Relaxed crystal structures

Nb4B (R-3m), relaxed in r2SCAN:
{"group": "R-3m", "cell": {"a": 3.199, "c": 27.306}, "sites": [["Nb", "6c", 0, 0, 0.2035], ["Nb", "6c", 0, 0, 0.3815], ["B", "3a", 0, 0, 0]]}

Nb4B (Cmcm), relaxed in r2SCAN:
{"group": "Cmcm", "cell": {"a": 3.304, "b": 28.912, "c": 3.221}, "sites": [["Nb", "4c", 0, 0.0445, 0.25], ["Nb", "4c", 0, 0.3938, 0.25], ["Nb", "4c", 0, 0.1629, 0.25], ["Nb", "4c", 0, 0.2793, 0.25], ["B", "4c", 0, 0.4824, 0.25]]}

Nb4B (Pmmn), relaxed in r2SCAN:
{"group": "Pmmn", "origin": 2, "cell": {"a": 3.305, "b": 3.224, "c": 57.651}, "sites": [["Nb", "2a", 0.25, 0.25, 0.0158], ["Nb", "2b", 0.25, 0.75, 0.0597], ["Nb", "2b", 0.25, 0.75, -0.0913], ["Nb", "2a", 0.25, 0.25, -0.1355], ["Nb", "2a", 0.25, 0.25, 0.1665], ["Nb", "2a", 0.25, 0.25, -0.1949], ["Nb", "2a", 0.25, 0.25, 0.2241], ["Nb", "2a", 0.25, 0.25, -0.2532], ["Nb", "2a", 0.25, 0.25, 0.282], ["Nb", "2a", 0.25, 0.25, -0.3112], ["Nb", "2a", 0.25, 0.25, 0.3402], ["Nb", "2a", 0.25, 0.25, -0.3692], ["Nb", "2a", 0.25, 0.25, 0.3983], ["Nb", "2a", 0.25, 0.25, -0.4274], ["Nb", "2a", 0.25, 0.25, 0.4564], ["Nb", "2a", 0.25, 0.25, -0.4855], ["B", "2a", 0.25, 0.25, -0.0288], ["B", "2b", 0.25, 0.75, -0.0467], ["B", "2b", 0.25, 0.75, 0.1043], ["B", "2a", 0.25, 0.25, 0.1221]]}

Nb4B (Cmcm), relaxed in r2SCAN:
{"group": "Cmcm", "cell": {"a": 3.264, "b": 10.532, "c": 9.178}, "sites": [["Nb", "4a", 0, 0, 0], ["Nb", "8f", 0, 0.3053, 0.1092], ["Nb", "4c", 0, 0.5874, 0.25], ["B", "4c", 0, 0.9265, 0.25]]}

Nb4B (P42/mnm), relaxed in r2SCAN:
{"group": "P4_2/mnm", "cell": {"a": 9.649, "c": 3.338}, "sites": [["Nb", "4f", 0.3869, 0.3869, 0], ["Nb", "4g", 0.3055, 0.6945, 0], ["Nb", "8i", 0.3301, 0.0241, 0], ["B", "4f", 0.0656, 0.0656, 0]]}

Nb4B (Pmc21), relaxed in r2SCAN:
{"group": "Pmc2_1", "cell": {"a": 3.317, "b": 29.216, "c": 6.353}, "sites": [["Nb", "2b", 0.5, -0.0146, 0.6894], ["Nb", "2b", 0.5, 0.1189, 0.3373], ["Nb", "2b", 0.5, 0.091, 0.8357], ["Nb", "2b", 0.5, 0.2187, 0.1987], ["Nb", "2b", 0.5, 0.198, 0.678], ["Nb", "2b", 0.5, 0.3284, 0.1908], ["Nb", "2b", 0.5, 0.3257, 0.6917], ["Nb", "2b", 0.5, 0.4424, 0.2051], ["Nb", "2b", 0.5, 0.4422, 0.7049], ["Nb", "2a", 0, 0.0527, 0.513], ["Nb", "2a", 0, 0.1584, 0.0104], ["Nb", "2a", 0, 0.268, 0.443], ["Nb", "2a", 0, 0.2711, 0.9277], ["Nb", "2a", 0, 0.3841, 0.4489], ["Nb", "2a", 0, 0.3845, 0.9493], ["Nb", "2a", 0, 0.4998, 0.4583], ["B", "2a", 0, 0.0749, 0.1168], ["B", "2a", 0, 0.0308, 0.9082], ["B", "2a", 0, 0.1796, 0.4103], ["B", "2a", 0, 0.1374, 0.6206]]}

Nb4B (Cmcm), relaxed in r2SCAN:
{"group": "Cmcm", "cell": {"a": 3.318, "b": 42.065, "c": 8.851}, "sites": [["Nb", "4a", 0, 0, 0], ["Nb", "4c", 0, 0.4842, 0.25], ["Nb", "8f", 0, 0.5509, 0.0696], ["Nb", "4c", 0, 0.6121, 0.25], ["Nb", "4c", 0, 0.4094, 0.25], ["Nb", "8f", 0, 0.1052, 0.0053], ["Nb", "4c", 0, 0.1674, 0.25], ["Nb", "4c", 0, 0.8398, 0.25], ["Nb", "8f", 0, 0.6626, -0.01], ["Nb", "4c", 0, 0.721, 0.25], ["Nb", "4c", 0, 0.2782, 0.25], ["Nb", "8f", 0, 0.2206, -0.0073], ["B", "4c", 0, 0.0287, 0.25], ["B", "4c", 0, 0.0713, 0.25], ["B", "8f", 0, 0.0535, 0.6457]]}

Nb4B (P4/nbm), relaxed in r2SCAN:
{"group": "P4/nbm", "origin": 1, "cell": {"a": 5.548, "c": 5.299}, "sites": [["Nb", "8m", 0.1635, 0.6635, 0.2422], ["B", "2a", 0, 0, 0]]}

Nb4B (Pmmm), relaxed in r2SCAN:
{"group": "Pmmm", "cell": {"a": 3.31, "b": 3.219, "c": 28.839}, "sites": [["Nb", "1a", 0, 0, 0], ["Nb", "2r", 0, 0.5, 0.0905], ["Nb", "2s", 0.5, 0, 0.1526], ["Nb", "2r", 0, 0.5, 0.2096], ["Nb", "2s", 0.5, 0, 0.2677], ["Nb", "2r", 0, 0.5, 0.3262], ["Nb", "2s", 0.5, 0, 0.384], ["Nb", "2r", 0, 0.5, 0.442], ["Nb", "1d", 0.5, 0, 0.5], ["B", "2t", 0.5, 0.5, 0.0312], ["B", "2s", 0.5, 0, 0.0644]]}

Nb4B (Pmc21), relaxed in r2SCAN:
{"group": "Pmc2_1", "cell": {"a": 3.315, "b": 58.487, "c": 6.339}, "sites": [["Nb", "2b", 0.5, -0.0075, 0.6911], ["Nb", "2b", 0.5, 0.0602, 0.3361], ["Nb", "2b", 0.5, 0.0453, 0.8362], ["Nb", "2b", 0.5, 0.1129, 0.1903], ["Nb", "2b", 0.5, 0.0981, 0.6908], ["Nb", "2b", 0.5, 0.165, 0.3378], ["Nb", "2b", 0.5, 0.151, 0.8366], ["Nb", "2b", 0.5, 0.2149, 0.1996], ["Nb", "2b", 0.5, 0.2045, 0.6791], ["Nb", "2b", 0.5, 0.2697, 0.1926], ["Nb", "2b", 0.5, 0.2685, 0.6934], ["Nb", "2b", 0.5, 0.3267, 0.1988], ["Nb", "2b", 0.5, 0.3267, 0.6988], ["Nb", "2b", 0.5, 0.3844, 0.189], ["Nb", "2b", 0.5, 0.3844, 0.6891], ["Nb", "2b", 0.5, 0.4423, 0.1968], ["Nb", "2b", 0.5, 0.4422, 0.6968], ["Nb", "2b", 0.5, 0.5, 0.2096], ["Nb", "2a", 0, 0.0264, 0.5136], ["Nb", "2a", 0, 0.0791, 0.0133], ["Nb", "2a", 0, 0.1318, 0.514], ["Nb", "2a", 0, 0.1847, 0.0112], ["Nb", "2a", 0, 0.2396, 0.445], ["Nb", "2a", 0, 0.241, 0.929], ["Nb", "2a", 0, 0.2976, 0.4484], ["Nb", "2a", 0, 0.2978, 0.949], ["Nb", "2a", 0, 0.3555, 0.4445], ["Nb", "2a", 0, 0.3555, 0.9442], ["Nb", "2a", 0, 0.4133, 0.4395], ["Nb", "2a", 0, 0.4134, 0.9399], ["Nb", "2a", 0, 0.4711, 0.4556], ["Nb", "2a", 0, 0.4712, 0.9557], ["B", "2a", 0, 0.0375, 0.1182], ["B", "2a", 0, 0.0152, 0.9089], ["B", "2a", 0, 0.0902, 0.4086], ["B", "2a", 0, 0.068, 0.6178], ["B", "2a", 0, 0.143, 0.1181], ["B", "2a", 0, 0.1209, 0.9091], ["B", "2a", 0, 0.1953, 0.4109], ["B", "2a", 0, 0.1742, 0.6215]]}

Nb4B (Pmmn), relaxed in r2SCAN:
{"group": "Pmmn", "origin": 2, "cell": {"a": 3.223, "b": 3.305, "c": 28.848}, "sites": [["Nb", "2a", 0.25, 0.25, 0.0291], ["Nb", "2a", 0.25, 0.25, 0.1448], ["Nb", "2a", 0.25, 0.25, 0.2615], ["Nb", "2a", 0.25, 0.25, 0.38], ["Nb", "2a", 0.25, 0.25, 0.6819], ["Nb", "2a", 0.25, 0.25, 0.7969], ["Nb", "2a", 0.25, 0.25, 0.9128], ["Nb", "2b", 0.25, 0.75, 0.5315], ["B", "2a", 0.25, 0.25, 0.5931], ["B", "2b", 0.25, 0.75, 0.4425]]}
